Relaxed structures: BiClTe on Bi2Te3

In the stack, the two sheets are strained by up to about 3% to share a cell.

The stack (Bi21Cl7Te28), relaxed in r2SCAN+rVV10:
56
Lattice="11.4022 0 0 -5.7011 9.8746 0 0 0 28.613" pbc="T T F"
Te -0.813 4.23 6.95
Te 2.443 7.055 6.95
Te 0 -0.001 6.95
Te 7.329 1.409 6.95
Te 3.258 2.823 6.95
Te 6.517 5.643 6.951
Te -1.631 8.464 6.95
Bi 4.889 0.942 8.697
Bi 0.812 2.354 8.692
Bi 8.142 3.762 8.697
Bi 4.073 5.169 8.695
Bi 0.001 6.584 8.693
Bi -4.07 7.993 8.689
Bi 3.255 9.404 8.693
Te 2.439 0.475 10.783
Te 9.772 1.872 10.778
Te 5.704 3.294 10.769
Te 1.631 4.705 10.78
Te -2.44 6.111 10.78
Te 4.891 7.524 10.785
Te 0.808 8.934 10.776
Bi -0.818 4.221 12.844
Bi 2.452 7.06 12.845
Bi 7.329 1.41 12.867
Bi 3.262 2.819 12.86
Bi 6.519 5.645 12.864
Bi -1.64 8.472 12.853
Bi -5.7 9.871 12.866
Te 4.882 0.941 14.62
Te 0.838 2.352 14.604
Te 8.148 3.747 14.614
Te 4.077 5.19 14.603
Te -0.01 6.576 14.566
Te -4.078 7.984 14.623
Te 3.246 9.417 14.615
Te 6.832 1.112 18.242
Te 7.639 5.351 18.248
Te 4.387 8.152 18.245
Te -2.942 9.583 18.241
Te -0.523 2.526 18.256
Te 3.561 3.916 18.258
Te 0.32 6.757 18.291
Bi 0.31 0.169 19.983
Bi 4.388 1.577 19.992
Bi 8.447 2.992 19.996
Bi 1.124 4.394 20.013
Bi 5.198 5.81 19.991
Bi -2.141 7.229 20
Bi 1.948 8.643 20.004
Cl 9.276 0.647 21.577
Cl 1.936 2.044 21.573
Cl 6.008 3.463 21.579
Cl -1.321 4.877 21.576
Cl 2.753 6.278 21.574
Cl 6.822 7.696 21.573
Cl -0.496 9.1 21.577
